Relaxed structures: P6/mmm SrPd5(10-10) on Fm-3m MgO(100)

3 cells of SrPd5(10-10) on 8 of MgO(100), with [1-213] along [01-3]; the film is strained by +3.7% and −4.8% in the plane and +0.9% along its normal. The learned potential PET-MAD placed the film on the substrate, for up to three pairs of terminations. DFT then relaxed up to 6 Å on each side of the interface, with the rest of the substrate held and the rest of the film rigid, and the same atoms of each slab alone.

The interface (72 Mg, 72 O, 45 Pd and 9 Sr atoms), relaxed in r2SCAN+rVV10:
198
Lattice="2.9591 5.9181 0 -8.8772 5.9181 0 0 0 44.8" pbc="T T F"
O -1.482 1.479 6.712
Mg -2.962 2.959 6.728
Mg -0.003 2.959 6.728
O -4.441 4.438 6.712
O -1.482 4.438 6.712
O 1.477 4.438 6.712
Mg -5.921 5.918 6.728
Mg -2.962 5.918 6.728
Mg -0.003 5.918 6.728
Mg 2.956 5.918 6.728
O -7.4 7.397 6.712
O -4.441 7.397 6.712
O -1.482 7.397 6.712
Mg -5.921 8.877 6.728
Mg -2.962 8.877 6.728
O -4.441 10.357 6.712
Mg -1.482 1.479 8.816
O -2.962 2.958 8.835
O -0.003 2.958 8.835
Mg -4.441 4.439 8.816
Mg -1.482 4.439 8.816
Mg 1.477 4.439 8.816
O -5.921 5.918 8.835
O -2.962 5.918 8.835
O -0.003 5.918 8.835
O 2.956 5.918 8.835
Mg -7.4 7.397 8.816
Mg -4.441 7.397 8.816
Mg -1.482 7.397 8.816
O -5.921 8.877 8.835
O -2.962 8.877 8.835
Mg -4.441 10.357 8.816
O -1.481 1.479 10.928
Mg -2.961 2.959 10.91
Mg -0.002 2.959 10.91
O -4.44 4.438 10.928
O -1.481 4.438 10.928
O 1.478 4.438 10.928
Mg -5.92 5.918 10.91
Mg -2.961 5.918 10.91
Mg -0.002 5.918 10.91
Mg 2.957 5.918 10.91
O -7.399 7.397 10.928
O -4.44 7.397 10.928
O -1.481 7.397 10.928
Mg -5.92 8.877 10.91
Mg -2.961 8.877 10.91
O -4.44 10.356 10.928
O 0 0 13.01
Mg -1.479 1.48 13.01
O -2.959 2.959 13.01
O 0 2.959 13.01
Mg -4.439 4.439 13.01
Mg -1.479 4.439 13.01
Mg 1.48 4.439 13.01
O -5.918 5.918 13.01
O -2.959 5.918 13.01
O 0 5.918 13.01
Mg -7.398 7.398 13.01
Mg -4.439 7.398 13.01
Mg -1.479 7.398 13.01
O -5.918 8.877 13.01
O -2.959 8.877 13.01
Mg -4.439 10.357 13.01
Mg 0 0 15.103
O -1.479 1.48 15.103
Mg -2.959 2.959 15.103
Mg 0 2.959 15.103
O -4.439 4.439 15.103
O -1.479 4.439 15.103
O 1.48 4.439 15.103
Mg -5.918 5.918 15.103
Mg -2.959 5.918 15.103
Mg 0 5.918 15.103
O -7.398 7.398 15.103
O -4.439 7.398 15.103
O -1.479 7.398 15.103
Mg -5.918 8.877 15.103
Mg -2.959 8.877 15.103
O -4.439 10.357 15.103
O 0 0 17.195
Mg -1.479 1.48 17.195
O -2.959 2.959 17.195
O 0 2.959 17.195
Mg -4.439 4.439 17.195
Mg -1.479 4.439 17.195
Mg 1.48 4.439 17.195
O -5.918 5.918 17.195
O -2.959 5.918 17.195
O 0 5.918 17.195
Mg -7.398 7.398 17.195
Mg -4.439 7.398 17.195
Mg -1.479 7.398 17.195
O -5.918 8.877 17.195
O -2.959 8.877 17.195
Mg -4.439 10.357 17.195
O -1.477 1.479 19.294
Mg -2.959 2.959 19.295
Mg 0 2.961 19.296
O -4.44 4.438 19.295
O -1.479 4.44 19.296
O 1.482 4.438 19.295
Mg -8.875 5.918 19.294
Mg -5.917 5.918 19.296
Mg -2.959 5.917 19.297
Mg 0 5.919 19.296
O -7.396 7.399 19.296
O -4.439 7.398 19.296
O -1.481 7.396 19.296
Mg -5.917 8.877 19.294
Mg -2.958 8.875 19.296
O -4.437 10.356 19.296
Mg -1.473 1.48 21.392
O -2.958 2.956 21.382
O 0.008 2.965 21.4
Mg -4.44 4.438 21.397
Mg -1.474 4.44 21.401
Mg 1.475 4.441 21.391
O -5.913 5.922 21.397
O -2.967 5.92 21.403
O 0.009 5.917 21.398
Mg -7.394 7.409 21.393
Mg -4.433 7.396 21.398
Mg -1.488 7.395 21.4
O -5.916 8.88 21.403
O -2.965 8.871 21.403
Mg -4.435 10.346 21.395
O -5.919 11.832 21.393
O -1.47 1.471 23.499
Mg -2.953 2.951 23.45
O -4.443 4.441 23.498
O -1.474 4.431 23.477
Mg -5.953 5.88 23.491
Mg -2.935 5.893 23.544
Mg -0.035 5.937 23.515
Mg -8.821 5.96 23.474
O -7.385 7.411 23.468
O -1.483 7.4 23.483
Mg -5.926 8.886 23.507
O -4.447 10.345 23.482
Mg -0.019 2.955 23.56
O 1.474 4.441 23.558
O -4.426 7.399 23.563
Mg -2.934 8.881 23.562
Pd 1.77 5.164 25.707
Pd -5.071 7.156 25.744
Pd -3.083 3.207 26.069
Pd -0.873 1.692 26.41
Pd -5.297 4.679 26.405
Pd -4.817 9.641 26.391
Pd -2.885 5.7 26.514
Pd -0.394 6.628 26.451
Pd -7.271 8.641 26.466
Pd -7.5 6.174 27.044
Pd -0.654 4.164 27.178
Pd -2.594 8.155 27.181
Pd 0.341 2.17 28.764
Sr 1.878 5.144 28.759
Pd -1.586 6.167 28.798
Sr -5.088 7.168 28.779
Pd -3.583 10.137 28.757
Sr -3.084 3.196 28.899
Pd -0.576 4.188 30.315
Pd -7.527 6.156 30.347
Pd -2.633 8.128 30.313
Pd -0.863 1.719 31.12
Pd -5.303 4.679 31.115
Pd -2.836 5.664 31.12
Pd -0.371 6.652 31.115
Pd -7.276 8.625 31.115
Pd -4.808 9.61 31.12
Pd -3.089 3.199 31.921
Pd 1.843 5.171 31.921
Pd -5.062 7.144 31.921
Sr -0.623 4.19 33.446
Sr -7.528 6.162 33.446
Sr -2.596 8.135 33.446
Pd -4.072 5.173 33.455
Pd 0.86 7.146 33.455
Pd -6.044 9.119 33.455
Pd -3.087 3.198 34.966
Pd 1.845 5.171 34.966
Pd -5.06 7.144 34.966
Pd -0.868 1.719 35.801
Pd -5.304 4.677 35.798
Pd -2.84 5.665 35.801
Pd -0.372 6.65 35.798
Pd -7.277 8.622 35.798
Pd -4.813 9.61 35.801
Pd -0.618 4.185 36.601
Pd -7.523 6.158 36.601
Pd -2.591 8.13 36.601
Sr -3.082 3.2 38.013
Sr 1.85 5.173 38.013
Sr -5.054 7.145 38.013
Pd 0.367 2.212 38.139
Pd -1.605 6.157 38.139
Pd -3.578 10.103 38.139

The strained slab of P6/mmm SrPd5(10-10) alone (45 Pd and 9 Sr atoms), relaxed in r2SCAN+rVV10:
54
Lattice="2.9591 5.9181 0 -8.8772 5.9181 0 0 0 25.6" pbc="T T F"
Pd -3.071 3.199 6.684
Pd 1.861 5.172 6.684
Pd -5.044 7.144 6.684
Pd -0.868 1.719 7.295
Pd -5.275 4.679 7.295
Pd -2.84 5.664 7.295
Pd -0.344 6.651 7.295
Pd -7.248 8.624 7.295
Pd -4.813 9.61 7.295
Pd -0.605 4.185 7.954
Pd -7.51 6.158 7.954
Pd -2.578 8.13 7.954
Pd 0.381 2.212 9.601
Sr -3.072 3.2 9.618
Sr 1.86 5.173 9.618
Pd -1.592 6.158 9.601
Sr -5.045 7.146 9.618
Pd -3.564 10.103 9.601
Pd -0.605 4.185 11.146
Pd -7.51 6.158 11.146
Pd -2.578 8.131 11.146
Pd -0.849 1.72 11.939
Pd -5.289 4.68 11.934
Pd -2.821 5.665 11.939
Pd -0.357 6.653 11.934
Pd -7.261 8.626 11.934
Pd -4.794 9.611 11.939
Pd -3.075 3.2 12.74
Pd 1.857 5.172 12.74
Pd -5.048 7.145 12.74
Sr -0.609 4.191 14.265
Pd -4.057 5.175 14.274
Sr -7.513 6.163 14.265
Pd 0.875 7.147 14.274
Sr -2.581 8.136 14.265
Pd -6.03 9.12 14.274
Pd -3.073 3.199 15.785
Pd 1.859 5.172 15.785
Pd -5.046 7.145 15.785
Pd -0.853 1.72 16.62
Pd -5.289 4.678 16.617
Pd -2.826 5.666 16.62
Pd -0.358 6.651 16.617
Pd -7.262 8.623 16.617
Pd -4.799 9.611 16.62
Pd -0.604 4.186 17.42
Pd -7.509 6.159 17.42
Pd -2.577 8.131 17.42
Sr -3.067 3.201 18.832
Sr 1.865 5.174 18.832
Sr -5.04 7.146 18.832
Pd 0.382 2.213 18.958
Pd -1.591 6.158 18.958
Pd -3.564 10.104 18.958

The interface (72 Mg, 72 O, 45 Pd and 9 Sr atoms), relaxed in r2SCAN+rVV10:
198
Lattice="2.9591 5.9181 0 -8.8772 5.9181 0 0 0 44.8" pbc="T T F"
O -1.482 1.479 6.544
O -4.441 4.438 6.544
O -1.482 4.438 6.544
O 1.477 4.438 6.544
O -7.4 7.397 6.544
O -4.441 7.397 6.544
O -1.482 7.397 6.544
O -4.441 10.357 6.544
Mg -2.962 2.959 6.56
Mg -0.003 2.959 6.56
Mg -5.921 5.918 6.56
Mg -2.962 5.918 6.56
Mg -0.003 5.918 6.56
Mg 2.956 5.918 6.56
Mg -5.921 8.877 6.56
Mg -2.962 8.877 6.56
Mg -1.482 1.479 8.648
Mg -4.441 4.439 8.648
Mg -1.482 4.439 8.648
Mg 1.477 4.439 8.648
Mg -7.4 7.397 8.648
Mg -4.441 7.397 8.648
Mg -1.482 7.397 8.648
Mg -4.441 10.357 8.648
O -2.962 2.958 8.667
O -0.003 2.958 8.667
O -5.921 5.918 8.667
O -2.962 5.918 8.667
O -0.003 5.918 8.667
O 2.956 5.918 8.667
O -5.921 8.877 8.667
O -2.962 8.877 8.667
Mg -2.961 2.959 10.743
Mg -0.002 2.959 10.743
Mg -5.92 5.918 10.743
Mg -2.961 5.918 10.743
Mg -0.002 5.918 10.743
Mg 2.957 5.918 10.743
Mg -5.92 8.877 10.743
Mg -2.961 8.877 10.743
O -1.481 1.479 10.76
O -4.44 4.438 10.76
O -1.481 4.438 10.76
O 1.478 4.438 10.76
O -7.399 7.397 10.76
O -4.44 7.397 10.76
O -1.481 7.397 10.76
O -4.44 10.356 10.76
O 0 0 12.843
Mg -1.479 1.48 12.843
O -2.959 2.959 12.843
O 0 2.959 12.843
Mg -4.439 4.439 12.843
Mg -1.479 4.439 12.843
Mg 1.48 4.439 12.843
O -5.918 5.918 12.843
O -2.959 5.918 12.843
O 0 5.918 12.843
Mg -7.398 7.398 12.843
Mg -4.439 7.398 12.843
Mg -1.479 7.398 12.843
O -5.918 8.877 12.843
O -2.959 8.877 12.843
Mg -4.439 10.357 12.843
Mg 0 0 14.935
O -1.479 1.48 14.935
Mg -2.959 2.959 14.935
Mg 0 2.959 14.935
O -4.439 4.439 14.935
O -1.479 4.439 14.935
O 1.48 4.439 14.935
Mg -5.918 5.918 14.935
Mg -2.959 5.918 14.935
Mg 0 5.918 14.935
O -7.398 7.398 14.935
O -4.439 7.398 14.935
O -1.479 7.398 14.935
Mg -5.918 8.877 14.935
Mg -2.959 8.877 14.935
O -4.439 10.357 14.935
O 0 0 17.028
Mg -1.479 1.48 17.028
O -2.959 2.959 17.028
O 0 2.959 17.028
Mg -4.439 4.439 17.028
Mg -1.479 4.439 17.028
Mg 1.48 4.439 17.028
O -5.918 5.918 17.028
O -2.959 5.918 17.028
O 0 5.918 17.028
Mg -7.398 7.398 17.028
Mg -4.439 7.398 17.028
Mg -1.479 7.398 17.028
O -5.918 8.877 17.028
O -2.959 8.877 17.028
Mg -4.439 10.357 17.028
O -1.486 1.479 19.131
Mg -2.958 2.961 19.131
Mg -0.003 2.957 19.127
O -4.43 4.441 19.129
O -1.479 4.436 19.139
O 1.473 4.439 19.132
Mg -5.916 5.917 19.124
Mg -2.95 5.92 19.131
Mg -0.007 5.917 19.131
Mg 2.954 5.919 19.125
O -7.4 7.395 19.129
O -4.434 7.397 19.128
O -1.477 7.4 19.135
Mg -5.921 8.875 19.128
Mg -2.955 8.88 19.122
O -4.442 10.358 19.126
Mg -1.497 1.483 21.225
O -0.007 2.943 21.226
Mg -4.413 4.443 21.223
Mg 1.475 4.427 21.228
O -5.911 5.916 21.216
O -2.94 5.916 21.249
O -0.015 5.925 21.248
O 2.946 5.92 21.221
Mg -7.391 7.383 21.232
Mg -4.439 7.401 21.217
O -5.926 8.872 21.229
O -2.949 8.892 21.198
Mg -4.454 10.365 21.218
O -2.956 2.962 21.264
Mg -1.483 4.434 21.262
Mg -1.475 7.409 21.252
Mg -3.002 8.927 23.209
O -1.48 1.475 23.338
Mg 0.031 2.907 23.27
O -4.438 4.439 23.344
O 1.448 4.41 23.305
Mg -5.869 5.934 23.298
Mg 0.01 5.941 23.335
Mg 2.912 5.863 23.305
O -4.416 7.426 23.276
O -4.426 10.39 23.328
Mg -2.968 5.93 23.373
O -7.414 7.335 23.398
O -1.529 7.438 23.441
Mg -5.913 8.863 23.395
Mg -2.956 2.976 23.498
O -1.425 4.435 23.45
Pd -1.761 1.278 25.709
Pd -4.188 5.08 25.749
Pd -5.893 9.197 26.008
Sr -0.527 4.277 26.148
Sr -2.435 7.979 26.137
Sr -7.406 6.277 26.168
Pd -2.977 3.197 27.371
Pd 1.971 5.217 27.522
Pd -4.922 7.146 27.464
Pd -2.725 5.665 28.149
Pd -0.238 6.656 28.141
Pd -0.759 1.786 28.207
Pd -5.174 4.667 28.237
Pd -7.149 8.644 28.308
Pd -4.678 9.616 28.329
Pd -0.484 4.224 29.146
Pd -2.466 8.12 29.127
Pd -7.409 6.173 29.166
Pd 0.468 2.229 30.616
Sr -2.962 3.214 30.573
Sr 1.969 5.191 30.627
Pd -1.482 6.173 30.586
Sr -4.929 7.154 30.61
Pd -3.425 10.117 30.622
Pd -0.495 4.199 32.141
Pd -7.399 6.172 32.141
Pd -2.467 8.144 32.141
Pd -0.735 1.734 32.947
Pd -5.175 4.694 32.942
Pd -2.708 5.679 32.947
Pd -0.244 6.667 32.942
Pd -7.148 8.639 32.942
Pd -4.68 9.624 32.947
Pd -2.961 3.213 33.734
Pd 1.971 5.185 33.734
Pd -4.934 7.158 33.734
Sr -0.495 4.204 35.276
Pd -3.943 5.187 35.276
Sr -7.4 6.177 35.276
Pd 0.988 7.16 35.276
Sr -2.468 8.15 35.276
Pd -5.916 9.133 35.276
Pd -2.958 3.212 36.924
Pd 1.974 5.184 36.924
Pd -4.931 7.157 36.924
Pd -0.721 1.734 37.606
Pd -5.189 4.689 37.607
Pd -2.694 5.679 37.606
Pd -0.257 6.662 37.607
Pd -7.162 8.635 37.607
Pd -4.667 9.625 37.606
Pd -0.492 4.196 38.236
Pd -7.397 6.169 38.236
Pd -2.465 8.142 38.236

The strained slab of P6/mmm SrPd5(10-10) alone (45 Pd and 9 Sr atoms), relaxed in r2SCAN+rVV10:
54
Lattice="2.9591 5.9181 0 -8.8772 5.9181 0 0 0 25.6" pbc="T T F"
Pd -3.954 5.186 6.64
Pd 0.987 7.159 6.64
Pd -5.927 9.132 6.641
Sr -0.491 4.207 6.769
Sr -7.407 6.177 6.761
Sr -2.473 8.146 6.769
Pd -2.965 3.212 8.175
Pd 1.971 5.188 8.183
Pd -4.944 7.155 8.178
Pd -0.741 1.737 8.981
Pd -5.179 4.69 8.983
Pd -2.712 5.678 8.977
Pd -0.248 6.666 8.983
Pd -7.155 8.64 8.982
Pd -4.682 9.623 8.975
Pd -0.496 4.2 9.819
Pd -7.404 6.17 9.814
Pd -2.473 8.141 9.82
Pd 0.491 2.227 11.329
Sr -2.967 3.218 11.334
Sr 1.969 5.187 11.338
Pd -1.484 6.172 11.329
Sr -4.94 7.161 11.336
Pd -3.457 10.117 11.328
Pd -0.501 4.198 12.866
Pd -7.405 6.171 12.866
Pd -2.474 8.143 12.866
Pd -0.741 1.733 13.672
Pd -5.182 4.693 13.667
Pd -2.714 5.678 13.672
Pd -0.25 6.666 13.667
Pd -7.154 8.639 13.667
Pd -4.687 9.623 13.672
Pd -2.967 3.212 14.459
Pd 1.965 5.185 14.459
Pd -4.94 7.157 14.459
Sr -0.501 4.203 16
Pd -3.95 5.186 16
Sr -7.406 6.176 16
Pd 0.982 7.159 16
Sr -2.474 8.149 16
Pd -5.922 9.132 16
Pd -2.964 3.211 17.649
Pd 1.968 5.184 17.649
Pd -4.937 7.156 17.649
Pd -0.727 1.733 18.33
Pd -5.195 4.689 18.332
Pd -2.7 5.678 18.33
Pd -0.263 6.661 18.332
Pd -7.168 8.634 18.332
Pd -4.673 9.624 18.33
Pd -0.499 4.195 18.96
Pd -7.403 6.168 18.96
Pd -2.471 8.141 18.96
